Relaxed surfaces of Bi8Se3 (R-3m)

Miller indices refer to the conventional cell with roughly a = 4.4 Å, c = 64.7 Å. A slab's termination, or an adsorbate's site, needn't be the most stable one. Unless it was free, the lattice is the bulk crystal's, which may come from another functional.

A (0001) slab (8 Bi and 3 Se atoms), relaxed in r2SCAN+rVV10 with the first 5 atoms held:
11
Lattice="4.3666 0 0 -2.1833 3.7816 0 0 0 33.5978" pbc="T T F"
Bi 0 0 12.248
Se 2.183 1.261 13.703
Bi 0 2.521 16.115
Bi 0 0 17.797
Bi 2.183 1.261 20.403
Se 0 0 7.212
Bi 2.183 1.261 8.617
Se 0 2.521 10.488
Bi 0 2.521 22.072
Bi 0 0 24.679
Bi 2.183 1.261 26.353

A (01-15) slab (24 Bi and 9 Se atoms), relaxed in r2SCAN+rVV10 with the first 11 atoms held:
33
Lattice="4.3666 0 0 2.1833 22.4524 0 0 0 24.8902" pbc="T T F"
Bi 2.183 10.662 10.86
Se 2.183 19.897 10.934
Bi 4.367 8.694 11.597
Bi 4.367 18.147 11.735
Bi 2.183 5.839 12.076
Se 2.183 16.083 12.445
Bi 4.367 3.875 12.815
Bi 4.367 14.019 13.155
Bi 2.183 1.02 13.293
Se 2.183 12.269 13.956
Bi 2.183 21.504 14.031
Bi 4.363 12.269 7.517
Se 4.366 20.992 7.649
Bi 2.179 10.179 7.859
Bi 2.184 19.368 8.225
Bi 4.36 7.391 8.706
Bi 2.174 5.375 8.971
Se 4.364 17.116 9.195
Bi 2.183 15.095 9.572
Bi 4.37 2.533 9.818
Se 4.365 13.215 10.065
Bi 2.185 0.502 10.203
Bi 4.365 9.212 14.687
Se 4.368 18.951 14.825
Bi 2.18 7.18 15.072
Bi 2.184 17.071 15.318
Se 4.369 15.05 15.695
Bi 4.376 4.339 15.919
Bi 2.19 2.323 16.184
Bi 2.183 12.798 16.665
Bi 2.187 21.987 17.031
Se 4.367 11.175 17.241
Bi 4.371 19.897 17.373

A (0 1 -1 17) slab (32 Bi and 12 Se atoms), relaxed in r2SCAN+rVV10 with the first 18 atoms held:
44
Lattice="4.3666 0 0 2.1833 30.3906 0 0 0 25.2649" pbc="T T F"
Se 4.367 18.319 10.797
Bi 2.183 20.239 10.929
Bi 2.183 6.157 11.147
Se 4.367 22.391 11.292
Bi 4.367 8.235 11.436
Bi 2.183 24.543 11.654
Se 4.367 26.464 11.786
Bi 2.183 10.972 12.38
Bi 2.183 29.063 12.593
Bi 4.367 13.053 12.672
Bi 2.183 0.754 12.885
Se 2.183 15.652 13.479
Bi 4.367 17.573 13.611
Bi 4.367 3.49 13.829
Se 2.183 19.725 13.973
Bi 2.183 5.569 14.118
Bi 4.367 21.877 14.336
Se 2.183 23.797 14.468
Bi 4.367 4.399 7.469
Bi 2.184 6.381 7.983
Se 2.184 20.898 8.236
Bi 4.366 22.807 8.477
Bi 4.367 9.282 8.554
Se 2.184 24.911 8.764
Bi 4.365 27.227 9.035
Bi 2.184 11.243 9.113
Se 2.183 28.955 9.417
Bi 4.365 13.934 9.714
Bi 2.184 1.365 9.839
Bi 4.368 3.365 10.358
Bi 2.182 15.854 10.407
Bi 4.366 8.361 14.907
Bi 4.368 26.262 14.858
Bi 2.182 10.36 15.426
Bi 2.185 28.181 15.551
Se 4.367 13.161 15.848
Bi 2.183 0.483 16.152
Bi 2.185 14.889 16.23
Se 4.366 17.204 16.501
Bi 4.366 2.444 16.711
Bi 2.184 19.309 16.788
Se 4.366 21.218 17.029
Bi 2.183 5.344 17.282
Bi 4.366 7.327 17.796

A (0 2 -2 13) slab (48 Bi and 18 Se atoms), relaxed in r2SCAN+rVV10 with the first 28 atoms held:
66
Lattice="4.3666 0 0 2.1833 46.1094 0 0 0 25.7093" pbc="T T F"
Bi 2.183 13.55 10.749
Bi 2.183 27.862 10.796
Se 2.183 41.967 10.765
Se 4.367 11.742 11.41
Bi 4.367 25.846 11.378
Bi 4.367 40.159 11.426
Bi 2.183 22.963 11.631
Bi 2.183 9.039 11.731
Se 2.183 38.046 11.971
Bi 4.367 20.942 12.211
Bi 4.367 7.019 12.311
Se 2.183 18.24 12.532
Bi 4.367 35.932 12.516
Bi 2.183 4.136 12.564
Bi 4.367 2.12 13.146
Bi 4.367 16.432 13.193
Se 2.183 34.124 13.177
Bi 4.367 45.345 13.398
Bi 4.367 31.422 13.498
Se 2.183 14.319 13.738
Bi 2.183 43.325 13.978
Bi 2.183 29.402 14.079
Bi 4.367 12.206 14.283
Bi 4.367 26.518 14.331
Se 4.367 40.623 14.299
Se 2.183 10.398 14.945
Bi 2.183 24.502 14.913
Bi 2.183 38.815 14.961
Bi 4.367 29.874 7.386
Se 4.367 43.278 7.605
Bi 2.183 27.828 7.73
Bi 2.183 41.597 8.041
Bi 4.367 24.801 8.392
Bi 2.183 22.747 8.582
Bi 2.183 8.931 8.708
Bi 4.367 11.056 8.741
Se 4.367 39.294 8.786
Bi 2.183 37.202 9.185
Bi 4.367 5.996 9.316
Bi 2.183 3.96 9.427
Se 4.367 19.585 9.361
Bi 2.183 17.864 9.719
Se 4.367 35.374 9.674
Bi 4.367 1.014 10.045
Bi 2.183 32.843 10.133
Bi 4.367 30.786 10.319
Bi 4.367 45.062 10.26
Se 4.367 15.574 10.384
Bi 4.367 21.568 15.242
Se 4.367 36.782 15.342
Bi 4.367 7.298 15.448
Bi 2.183 19.53 15.426
Bi 2.183 5.238 15.667
Se 4.367 16.989 16.035
Bi 2.183 34.511 15.955
Se 4.367 32.71 16.159
Bi 4.367 2.293 16.283
Bi 2.183 0.257 16.393
Bi 2.183 15.159 16.524
Se 4.367 13.069 16.925
Bi 4.367 41.311 16.971
Bi 2.183 43.435 17.002
Bi 2.183 29.493 17.114
Bi 4.367 27.429 17.354
Bi 2.183 10.765 17.669
Se 4.367 9.082 18.103

A (0 2 -2 13) slab (48 Bi and 18 Se atoms), relaxed in r2SCAN+rVV10 with the first 27 atoms held:
66
Lattice="4.3666 0 0 2.1833 46.1094 0 0 0 26.5104" pbc="T T F"
Bi 2.183 19.599 11.245
Bi 2.183 5.675 11.345
Bi 2.183 34.588 11.55
Bi 4.367 2.792 11.597
Se 4.367 16.896 11.566
Bi 2.183 0.776 12.179
Bi 2.183 15.088 12.227
Se 4.367 32.781 12.211
Bi 2.183 44.001 12.432
Bi 2.183 30.078 12.532
Se 4.367 12.975 12.772
Bi 4.367 41.981 13.012
Bi 4.367 28.058 13.113
Bi 2.183 10.862 13.317
Se 2.183 39.279 13.333
Bi 2.183 25.174 13.365
Bi 4.367 23.158 13.947
Se 4.367 9.054 13.978
Bi 4.367 37.471 13.994
Bi 2.183 20.275 14.199
Bi 2.183 6.352 14.299
Se 2.183 35.358 14.539
Bi 4.367 18.255 14.779
Bi 4.367 4.331 14.88
Bi 2.183 1.448 15.132
Se 2.183 15.552 15.101
Bi 4.367 33.245 15.085
Bi 2.183 9.625 7.564
Bi 4.367 7.512 7.717
Bi 2.183 4.668 8.372
Se 2.183 18.237 8.402
Bi 4.367 2.625 8.515
Bi 4.367 16.55 8.817
Bi 4.367 45.832 9.109
Bi 2.183 43.806 9.365
Se 2.183 14.268 9.546
Bi 2.183 29.958 9.497
Bi 4.367 32.076 9.537
Bi 4.367 12.241 9.803
Bi 4.367 26.964 10.124
Se 4.367 40.617 10.143
Se 2.183 10.33 10.188
Bi 2.183 24.922 10.25
Bi 2.183 38.902 10.499
Bi 4.367 7.713 10.747
Bi 4.367 21.683 10.918
Se 4.367 36.62 11.199
Bi 2.183 45.506 15.459
Se 2.183 31.357 15.58
Bi 4.367 13.682 15.697
Se 2.183 11.682 15.956
Bi 4.367 42.537 16.044
Bi 4.367 28.286 16.246
Bi 2.183 40.497 16.21
Bi 2.183 26.233 16.492
Bi 4.367 9.376 16.732
Se 4.367 37.982 16.873
Se 2.183 7.693 17.13
Bi 4.367 23.295 17.079
Bi 2.183 21.266 17.228
Bi 2.183 36.161 17.334
Se 4.367 34.04 17.738
Bi 2.183 16.241 17.773
Bi 4.367 18.354 17.804
Bi 2.183 31.721 18.336
Se 4.367 30.057 18.835

A (01-18) slab (24 Bi and 9 Se atoms), relaxed in r2SCAN+rVV10 with the first 13 atoms held:
33
Lattice="4.3666 0 0 0 23.7924 0 0 0 24.6159" pbc="T T F"
Se 0 6.97 10.536
Bi 2.183 4.251 10.655
Bi 0 2.194 11.084
Bi 2.183 23.092 11.121
Bi 2.183 18.143 11.589
Bi 0 21.038 11.552
Bi 0 16.086 12.018
Se 2.183 13.367 12.137
Bi 0 11.515 12.663
Se 2.183 9.367 13.049
Bi 0 7.219 13.436
Se 2.183 5.367 13.961
Bi 0 2.648 14.08
Bi 2.183 4.421 7.634
Bi 0 6.535 7.83
Bi 0 1.47 7.994
Bi 2.183 23.227 7.991
Bi 0 20.243 8.424
Bi 2.183 18.203 8.5
Se 0 14.99 9.063
Bi 2.183 13.254 9.26
Se 0 10.924 9.781
Bi 2.183 8.92 10
Bi 2.183 0.547 14.249
Bi 2.183 19.119 14.708
Bi 0 21.152 14.659
Bi 2.183 14.258 15.072
Bi 0 16.298 15.099
Se 0 11.789 15.557
Bi 2.183 9.94 15.913
Se 0 7.846 16.149
Bi 2.183 5.53 16.714
Se 0 3.809 16.998

A (0 1 -1 17) slab (32 Bi and 12 Se atoms), relaxed in r2SCAN+rVV10 with the first 19 atoms held:
44
Lattice="4.3666 0 0 2.1833 30.3906 0 0 0 27.0607" pbc="T T F"
Se 4.367 22.391 11.292
Bi 4.367 8.235 11.436
Bi 2.183 24.543 11.654
Se 4.367 26.464 11.786
Bi 2.183 10.972 12.38
Bi 2.183 29.063 12.593
Bi 4.367 13.053 12.672
Bi 2.183 0.754 12.885
Se 2.183 15.652 13.479
Bi 4.367 17.573 13.611
Bi 4.367 3.49 13.829
Se 2.183 19.725 13.973
Bi 2.183 5.569 14.118
Bi 4.367 21.877 14.336
Se 2.183 23.797 14.468
Bi 4.367 8.305 15.061
Bi 4.367 26.396 15.274
Bi 2.183 10.387 15.353
Bi 2.183 28.478 15.567
Bi 4.367 4.369 7.466
Bi 2.183 6.413 7.749
Bi 4.367 9.284 8.588
Bi 2.183 11.234 9.219
Bi 4.366 13.959 9.79
Bi 2.183 1.423 9.884
Bi 4.367 3.419 10.39
Bi 2.183 15.891 10.586
Bi 2.183 6.234 10.85
Se 4.367 18.404 10.895
Bi 2.183 20.31 11.124
Bi 2.183 0.69 16.227
Se 4.366 13.104 16.165
Bi 2.182 15.031 16.567
Bi 4.367 2.623 16.779
Se 4.366 17.143 16.838
Bi 2.182 19.431 17.076
Se 4.366 21.287 17.163
Bi 2.183 5.436 17.282
Bi 4.367 7.407 17.944
Se 2.183 10.522 18.453
Bi 4.366 12.271 18.786
Se 2.183 14.655 19.291
Bi 4.366 16.861 19.688
Se 2.183 18.727 19.823

A (01-12) slab (24 Bi and 9 Se atoms), relaxed in r2SCAN+rVV10 with the first 11 atoms held:
33
Lattice="4.3666 0 0 0 21.6966 0 0 0 25.3393" pbc="T T F"
Bi 2.183 14.768 10.986
Bi 0 6.109 11.242
Se 2.183 20.378 11.642
Bi 0 12.951 12.043
Bi 2.183 4.292 12.299
Bi 0 18.462 12.687
Bi 2.183 10.217 12.992
Se 0 1.75 13.27
Se 2.183 16.871 13.77
Bi 0 8.404 14.049
Bi 2.183 0.158 14.353
Bi 2.183 7.241 7.461
Bi 0 16.007 7.468
Bi 2.183 13.988 8.054
Se 0 20.911 8.121
Bi 0 5.331 8.293
Bi 2.183 19.173 8.984
Bi 0 11.136 9.37
Se 2.183 2.518 9.86
Bi 2.183 9.12 9.964
Se 0 17.302 9.966
Bi 0 0.776 10.403
Bi 0 13.972 15.009
Bi 2.183 5.53 15.225
Se 0 19.972 15.326
Bi 0 3.481 15.748
Bi 2.183 11.985 15.69
Bi 2.183 17.793 16.399
Bi 0 9.142 17.039
Se 2.183 1.041 17.21
Se 0 16.207 17.175
Bi 2.183 7.231 17.847
Bi 0 21.23 17.965

A (0 1 -1 38) slab (56 Bi and 21 Se atoms), relaxed in r2SCAN+rVV10 with the first 40 atoms held:
77
Lattice="4.3666 0 0 0 52.5245 0 0 0 28.5199" pbc="T T F"
Bi 2.183 5.746 11.577
Se 0 40.319 11.615
Bi 2.183 22.367 11.653
Bi 2.183 11.413 11.885
Se 2.183 47.394 11.981
Bi 2.183 0.458 12.112
Bi 0 34.989 12.059
Bi 0 24.207 12.67
Bi 2.183 42.199 12.723
Se 0 29.794 12.801
Bi 0 13.251 12.897
Bi 0 2.297 13.128
Bi 0 18.918 13.205
Se 2.183 36.87 13.167
Bi 0 7.964 13.436
Se 0 43.946 13.532
Bi 2.183 31.541 13.611
Bi 0 49.533 13.663
Bi 2.183 20.758 14.222
Bi 0 38.75 14.274
Bi 2.183 9.802 14.449
Se 2.183 26.346 14.352
Se 0 33.421 14.718
Bi 2.183 51.373 14.68
Bi 2.183 15.47 14.756
Bi 2.183 4.516 14.988
Se 2.183 40.497 15.084
Bi 0 28.092 15.162
Bi 2.183 46.085 15.215
Bi 0 17.309 15.773
Bi 2.183 35.302 15.826
Se 0 22.897 15.904
Bi 0 6.354 16
Bi 0 47.924 16.231
Bi 0 12.021 16.308
Se 2.183 29.973 16.27
Bi 0 1.067 16.539
Se 0 37.048 16.635
Bi 2.183 24.643 16.714
Bi 0 42.636 16.766
Bi 0 21.861 7.434
Bi 0 10.896 7.778
Se 2.183 39.949 8.208
Bi 2.183 23.495 8.712
Bi 2.183 12.636 8.831
Bi 2.183 18.197 8.788
Bi 2.183 7.37 9.033
Bi 0 41.645 9.205
Se 0 36.583 9.628
Bi 0 20.008 9.81
Se 2.183 43.52 10.132
Bi 0 9.076 10.219
Bi 0 26.013 10.238
Bi 0 14.939 10.407
Bi 2.183 38.241 10.399
Bi 0 3.941 10.555
Se 2.183 33.258 11.279
Bi 0 45.726 11.307
Bi 2.183 16.746 11.439
Bi 2.183 27.618 11.537
Se 2.183 19.802 17.162
Bi 2.183 13.858 17.312
Bi 0 31.943 17.402
Bi 2.183 2.824 17.488
Bi 2.183 8.727 17.71
Bi 2.183 44.41 17.764
Se 0 26.491 17.859
Bi 0 21.323 18.163
Se 2.183 33.628 18.197
Bi 0 10.459 18.879
Bi 0 5.189 19.017
Bi 2.183 28.6 18.999
Se 2.183 23.344 19.3
Se 0 30.252 19.786
Bi 2.183 6.899 20.137
Bi 0 25.224 20.364
Se 2.183 26.905 21.261

A (01-18) slab (48 Bi and 18 Se atoms), relaxed in r2SCAN+rVV10 with the first 24 atoms held:
66
Lattice="8.7332 0 0 0 23.7924 0 0 0 24.7354" pbc="T T F"
Se 2.183 22.19 10.655
Se 6.55 22.19 10.655
Bi 0 20.042 11.042
Bi 4.367 20.042 11.042
Se 2.183 18.19 11.567
Se 6.55 18.19 11.567
Bi 0 15.471 11.686
Bi 4.367 15.471 11.686
Bi 2.183 13.413 12.115
Bi 6.55 13.413 12.115
Bi 0 10.519 12.152
Bi 4.367 10.519 12.152
Bi 0 5.571 12.62
Bi 4.367 5.571 12.62
Bi 2.183 8.465 12.583
Bi 6.55 8.465 12.583
Bi 2.183 3.513 13.049
Bi 6.55 3.513 13.049
Se 0 0.794 13.169
Se 4.367 0.794 13.169
Bi 2.183 22.735 13.694
Bi 6.55 22.735 13.694
Se 0 20.587 14.08
Se 4.367 20.587 14.08
Se 8.549 0.044 7.502
Bi 1.936 21.749 7.903
Bi 6.151 22.43 7.98
Se 0.002 19.923 8.214
Se 4.266 19.995 8.294
Bi 4.369 15.354 8.621
Bi 8.726 15.357 8.662
Bi 2.19 17.434 8.813
Bi 6.534 17.447 8.803
Bi 4.373 10.548 9.029
Bi 0.002 10.554 9.029
Bi 2.189 12.573 9.012
Bi 6.548 12.581 9.013
Bi 0.024 5.577 9.528
Bi 4.378 5.58 9.53
Bi 2.198 7.628 9.476
Bi 6.568 7.619 9.474
Se 2.359 2.582 9.657
Se 6.616 2.656 9.91
Bi 4.573 0.792 9.981
Bi 0.149 0.983 10.029
Bi 2.034 18.001 14.707
Se 4.3 16.328 14.826
Bi 6.343 18.192 14.754
Se 8.557 16.402 15.079
Bi 2.16 13.407 15.207
Bi 6.539 13.404 15.205
Bi 4.349 11.365 15.262
Bi 8.718 11.356 15.259
Bi 4.368 6.403 15.723
Bi 8.728 6.411 15.723
Bi 2.181 8.43 15.707
Bi 6.543 8.436 15.707
Bi 4.382 1.537 15.933
Bi 8.727 1.55 15.923
Bi 2.191 3.627 16.074
Bi 6.548 3.63 16.114
Se 6.651 22.781 16.441
Se 2.181 22.853 16.521
Bi 4.766 20.346 16.755
Bi 0.248 21.028 16.832
Se 2.367 18.94 17.234

A (0 1 -1 20) slab (40 Bi and 15 Se atoms), relaxed in r2SCAN+rVV10 with the first 22 atoms held:
55
Lattice="4.3666 0 0 0 33.1657 0 0 0 26.5672" pbc="T T F"
Bi 0 15.16 11.044
Bi 2.183 3.625 11.13
Se 2.183 17.063 11.331
Bi 2.183 27.165 11.51
Bi 0 29.213 11.966
Se 0 6.15 12.144
Bi 0 19.588 12.346
Bi 2.183 8.053 12.431
Bi 2.183 21.639 12.805
Se 0 10.169 12.966
Bi 2.183 31.865 13.128
Bi 2.183 12.285 13.502
Bi 0 0.75 13.587
Se 0 14.189 13.788
Bi 0 24.291 13.967
Bi 2.183 26.339 14.423
Se 2.183 3.275 14.601
Bi 2.183 16.714 14.803
Bi 0 5.179 14.888
Bi 0 18.765 15.262
Se 2.183 7.295 15.423
Bi 0 28.99 15.585
Se 0 11.802 7.285
Bi 2.183 13.666 7.649
Bi 0 25.606 7.666
Se 0 15.741 8.21
Bi 2.183 4.6 8.282
Bi 2.183 27.55 8.354
Bi 2.183 17.98 8.732
Bi 0 6.491 9.137
Bi 0 30.33 9.134
Se 0 19.72 9.248
Se 2.183 9.055 9.664
Bi 2.183 32.253 9.781
Bi 2.183 22.451 9.87
Bi 0 10.882 9.955
Se 2.183 13.111 10.436
Bi 0 24.442 10.467
Bi 0 1.611 10.641
Bi 0 9.467 15.954
Bi 2.183 31.006 16.106
Se 2.183 11.317 16.222
Bi 2.183 21.323 16.254
Bi 0 13.763 16.818
Bi 0 23.292 16.84
Se 0 0.623 16.908
Bi 2.183 2.357 17.223
Bi 2.183 15.652 17.642
Bi 2.183 25.943 17.613
Se 0 4.703 17.696
Bi 2.183 6.743 18.258
Bi 0 18.409 18.438
Bi 0 27.846 18.384
Se 0 8.618 18.626
Bi 2.183 20.353 19.129

A (1 1 -2 12) slab (48 Bi and 18 Se atoms), relaxed in r2SCAN+rVV10 with the first 28 atoms held:
66
Lattice="7.5632 0 0 2.5211 23.252 0 0 0 27.0085" pbc="T T F"
Bi 3.782 20.803 11.138
Bi 5.042 3.513 11.199
Se 7.563 15.332 11.277
Se 8.824 22.151 11.685
Bi 1.261 10.718 11.763
Bi 5.042 16.681 11.823
Bi 2.521 5.928 12.177
Bi 6.303 12.277 12.395
Se 2.521 18.332 12.493
Bi 3.782 1.135 12.591
Bi 7.563 7.483 12.808
Bi 1.261 2.693 13.222
Bi 7.563 19.983 13.162
Se 3.782 14.512 13.3
Se 5.042 21.331 13.708
Bi 5.042 9.898 13.786
Bi 8.824 15.861 13.847
Bi 6.303 5.108 14.201
Bi 2.521 11.457 14.418
Se 6.303 17.512 14.516
Bi 7.563 0.315 14.614
Bi 3.782 6.663 14.831
Bi 5.042 1.873 15.246
Bi 3.782 19.163 15.185
Se 7.563 13.692 15.324
Se 8.824 20.511 15.732
Bi 1.261 9.078 15.81
Bi 5.042 15.041 15.87
Se 7.565 16.985 7.361
Bi 2.415 7.354 8.044
Bi 8.69 11.873 8.022
Bi 5.293 18.299 7.993
Bi 7.45 8.972 8.155
Se 2.61 20.007 8.63
Bi 3.709 2.378 8.732
Bi 6.643 13.924 8.78
Se 3.903 16.226 9.148
Bi 7.774 22 9.168
Bi 1.633 4.533 9.509
Bi 8.963 17.718 9.606
Se 5.292 23.146 9.583
Bi 5.06 11.531 9.745
Bi 6.293 6.927 10.104
Bi 2.555 13.075 10.405
Bi 7.561 2.041 10.523
Se 6.318 19.165 10.496
Bi 3.656 8.322 10.624
Bi 2.647 4.27 16.384
Bi 6.305 10.551 16.486
Se 2.505 16.679 16.513
Bi 6.269 22.768 16.604
Bi 7.573 5.664 16.904
Bi 1.243 1.06 17.263
Se 3.532 12.698 17.426
Bi 7.424 18.125 17.402
Bi 4.669 8.059 17.5
Bi 8.613 13.844 17.841
Se 4.921 19.618 17.86
Bi 9.744 21.919 18.228
Bi 2.593 10.213 18.277
Se 6.214 15.837 18.378
Bi 6.416 3.619 18.853
Bi 5.176 0.718 18.987
Bi 3.888 5.238 18.965
Bi 3.53 17.545 19.015
Se 8.822 18.859 19.648

A (1 1 -2 12) slab (48 Bi and 18 Se atoms), relaxed in r2SCAN+rVV10 with the first 28 atoms held:
66
Lattice="7.5632 0 0 2.5211 23.252 0 0 0 27.0085" pbc="T T F"
Bi 3.782 20.803 11.138
Bi 5.042 3.513 11.199
Se 7.563 15.332 11.277
Se 8.824 22.151 11.685
Bi 1.261 10.718 11.763
Bi 5.042 16.681 11.823
Bi 2.521 5.928 12.177
Bi 6.303 12.277 12.395
Se 2.521 18.332 12.493
Bi 3.782 1.135 12.591
Bi 7.563 7.483 12.808
Bi 1.261 2.693 13.222
Bi 7.563 19.983 13.162
Se 3.782 14.512 13.3
Se 5.042 21.331 13.708
Bi 5.042 9.898 13.786
Bi 8.824 15.861 13.847
Bi 6.303 5.108 14.201
Bi 2.521 11.457 14.418
Se 6.303 17.512 14.516
Bi 7.563 0.315 14.614
Bi 3.782 6.663 14.831
Bi 5.042 1.873 15.246
Bi 3.782 19.163 15.185
Se 7.563 13.692 15.324
Se 8.824 20.511 15.732
Bi 1.261 9.078 15.81
Bi 5.042 15.041 15.87
Se 7.582 16.988 7.363
Bi 8.704 11.877 8.01
Bi 5.293 18.293 8.03
Bi 2.42 7.384 8.066
Bi 7.444 8.989 8.163
Se 2.645 19.996 8.628
Bi 3.724 2.422 8.709
Bi 6.648 13.909 8.781
Bi 7.819 22.083 9.145
Se 3.894 16.203 9.157
Bi 1.616 4.549 9.494
Se 5.335 23.186 9.549
Bi 8.969 17.719 9.599
Bi 5.063 11.522 9.744
Bi 6.291 6.935 10.106
Bi 2.554 13.074 10.406
Bi 7.563 2.037 10.528
Se 6.311 19.163 10.492
Bi 3.656 8.335 10.651
Bi 2.647 4.257 16.357
Bi 6.303 10.554 16.481
Se 2.512 16.68 16.517
Bi 6.27 22.769 16.602
Bi 7.575 5.657 16.903
Bi 1.239 1.07 17.264
Bi 7.418 18.125 17.409
Bi 4.687 8.043 17.515
Se 3.489 12.658 17.459
Bi 8.567 13.76 17.864
Se 4.929 19.64 17.851
Bi 9.738 21.935 18.227
Bi 2.578 10.17 18.3
Se 6.179 15.848 18.381
Bi 6.422 3.602 18.846
Bi 3.883 5.207 18.942
Bi 5.162 0.714 18.999
Bi 3.53 17.551 18.978
Se 8.805 18.855 19.646

A (0 1 -1 38) slab (56 Bi and 21 Se atoms), relaxed in r2SCAN+rVV10 with the first 33 atoms held:
77
Lattice="4.3666 0 0 0 52.5245 0 0 0 27.6035" pbc="T T F"
Bi 0 9.572 11.806
Bi 2.183 44.104 11.754
Se 2.183 49.692 11.885
Bi 2.183 33.149 11.981
Bi 2.183 22.195 12.212
Se 0 4.243 12.25
Bi 2.183 38.816 12.288
Bi 2.183 27.862 12.52
Se 2.183 11.319 12.616
Bi 2.183 16.906 12.747
Bi 0 51.438 12.694
Bi 0 40.656 13.305
Bi 2.183 6.124 13.358
Se 0 46.243 13.436
Bi 0 29.7 13.532
Se 2.183 0.794 13.802
Bi 0 18.746 13.763
Bi 0 35.367 13.84
Bi 0 24.413 14.071
Se 0 7.87 14.167
Bi 2.183 47.99 14.246
Bi 0 13.458 14.298
Bi 0 2.675 14.909
Bi 2.183 37.207 14.857
Se 2.183 42.795 14.988
Bi 2.183 26.251 15.084
Bi 2.183 15.297 15.315
Bi 2.183 31.919 15.392
Se 0 49.87 15.353
Bi 2.183 20.965 15.623
Se 2.183 4.421 15.719
Bi 2.183 10.009 15.85
Bi 0 44.541 15.797
Se 0 7.236 7.222
Bi 0 49.177 7.842
Bi 0 38.269 8.02
Bi 2.183 8.949 8.139
Bi 0 27.418 8.32
Se 2.183 3.945 8.724
Bi 2.183 39.989 9.114
Bi 2.183 45.606 9.14
Bi 2.183 50.813 9.099
Se 0 10.756 9.208
Bi 2.183 29.15 9.441
Bi 2.183 34.728 9.421
Bi 0 5.632 9.488
Bi 2.183 23.806 9.653
Se 0 0.659 10.332
Bi 2.183 12.909 10.331
Bi 0 47.362 10.267
Bi 0 36.509 10.492
Se 2.183 7.676 10.651
Bi 0 25.587 10.726
Bi 0 42.281 10.73
Bi 0 31.379 10.907
Se 0 14.498 11.049
Bi 2.183 2.365 11.125
Bi 0 20.394 11.184
Bi 0 33.742 16.401
Bi 2.183 51.827 16.503
Bi 0 22.795 16.62
Bi 0 28.393 16.62
Se 0 39.609 16.561
Bi 0 11.841 16.888
Se 2.183 46.452 16.947
Bi 0 6.704 16.967
Bi 0 17.541 17.006
Se 0 0.997 17.281
Bi 2.183 41.21 17.28
Bi 2.183 30.098 17.788
Bi 2.183 19.255 18.109
Bi 0 48.52 18.123
Bi 2.183 8.285 18.318
Se 0 43.326 18.434
Se 2.183 50.193 18.893
Bi 2.183 45.173 19.423
Se 0 46.887 20.357

A (02-27) slab (48 Bi and 18 Se atoms), relaxed in r2SCAN+rVV10 with the first 28 atoms held:
66
Lattice="4.3666 0 0 2.1833 43.9932 0 0 0 27.3633" pbc="T T F"
Bi 2.183 9.102 11.38
Bi 2.183 35.426 11.623
Bi 4.367 17.344 11.781
Bi 4.367 42.957 11.878
Bi 2.183 24.875 12.036
Bi 4.367 7.206 12.278
Bi 4.367 33.525 12.52
Se 2.183 15.666 12.724
Se 4.367 22.26 12.787
Se 2.183 40.959 12.755
Bi 2.183 4.4 12.991
Bi 2.183 30.72 13.232
Bi 4.367 13.05 13.475
Bi 4.367 38.961 13.633
Bi 2.183 20.582 13.73
Bi 4.367 2.5 13.888
Bi 4.367 28.823 14.131
Bi 2.183 11.149 14.373
Se 4.367 18.583 14.608
Se 2.183 37.283 14.576
Se 4.367 43.877 14.64
Bi 2.183 26.018 14.843
Bi 4.367 8.344 15.085
Bi 4.367 34.667 15.327
Bi 2.183 16.585 15.485
Bi 2.183 42.199 15.583
Bi 4.367 24.117 15.741
Bi 2.183 6.447 15.983
Se 2.183 1.481 7.709
Bi 2.183 43.92 8.431
Bi 4.367 5.777 9.428
Se 4.367 41.695 9.424
Se 2.183 23.105 9.48
Bi 4.367 32.152 9.738
Bi 2.183 3.756 9.982
Bi 4.367 21.481 10.127
Bi 2.183 14.377 10.228
Bi 2.183 30.134 10.233
Bi 2.183 39.675 10.153
Bi 4.367 12.287 10.561
Se 4.367 37.926 10.926
Se 4.367 0.742 11.104
Se 2.183 19.334 11.254
Bi 4.367 26.936 11.443
Bi 2.183 32.684 16.102
Se 4.367 14.826 16.303
Se 4.367 40.249 16.29
Se 2.183 21.613 16.744
Bi 4.367 3.203 16.892
Bi 2.183 1.056 17.192
Bi 4.367 29.648 17.245
Bi 2.183 38.115 17.235
Bi 2.183 11.851 17.379
Bi 4.367 19.763 17.39
Bi 2.183 27.604 17.706
Se 4.367 36.398 17.791
Bi 4.367 9.823 17.903
Se 2.183 17.8 18.016
Bi 4.367 24.829 18.698
Bi 2.183 6.854 19.028
Bi 4.367 15.596 18.987
Bi 2.183 33.232 19.105
Bi 2.183 22.775 19.213
Bi 4.367 4.886 19.615
Se 2.183 14.039 19.727
Bi 4.367 31.302 19.884

A (11-29) slab (40 Bi and 15 Se atoms), relaxed in r2SCAN+rVV10 with the first 19 atoms held:
55
Lattice="7.5632 0 0 -1.2605 22.523 0 0 0 24.6982" pbc="T T F"
Bi 2.521 13.944 10.707
Bi 3.782 21.688 10.778
Bi 6.303 7.602 11.061
Se 2.521 0.557 11.201
Se 0 16.252 11.408
Bi 3.782 9.207 11.549
Bi 5.042 17.644 11.831
Bi 0 2.864 11.903
Bi 1.261 11.7 12.306
Se 2.521 19.348 12.349
Bi 5.042 4.474 12.392
Bi 6.303 13.309 12.795
Bi 0 21.053 12.867
Bi 2.521 6.967 13.15
Se 5.042 22.445 13.29
Se 3.782 15.617 13.497
Bi 0 8.572 13.637
Bi 1.261 17.009 13.92
Bi 3.782 2.23 13.992
Se -0.013 17.557 7.347
Bi 4.997 10.535 7.745
Bi 5.196 18.878 7.763
Bi -0.106 3.889 8.035
Bi 1.184 12.891 8.261
Se 2.599 20.718 8.387
Bi 5.268 5.955 8.47
Bi 1.382 0.042 8.816
Bi 2.825 8.578 8.751
Bi 6.639 14.936 8.979
Se 3.849 16.985 9.156
Se 6.583 1.478 9.42
Bi 0.076 10.076 9.417
Bi 1.379 18.499 9.559
Bi 3.822 3.6 9.732
Bi 5.071 12.509 10.048
Bi 1.322 5.151 10.329
Se 6.263 20.02 10.253
Bi 4.981 11.023 14.369
Se 6.342 18.676 14.446
Bi 1.232 3.664 14.65
Bi 2.481 12.574 14.966
Bi 3.663 20.197 15.139
Bi 6.227 6.098 15.281
Se -0.281 14.696 15.278
Se 1.193 21.712 15.542
Bi 7.227 1.237 15.719
Bi 3.478 7.596 15.947
Bi 4.92 16.132 15.882
Bi 1.035 10.218 16.228
Se 2.443 17.979 16.311
Bi 5.118 3.283 16.437
Bi 6.409 12.285 16.663
Bi -0.154 19.819 16.936
Bi 1.306 5.639 16.953
Se 5.055 21.14 17.351
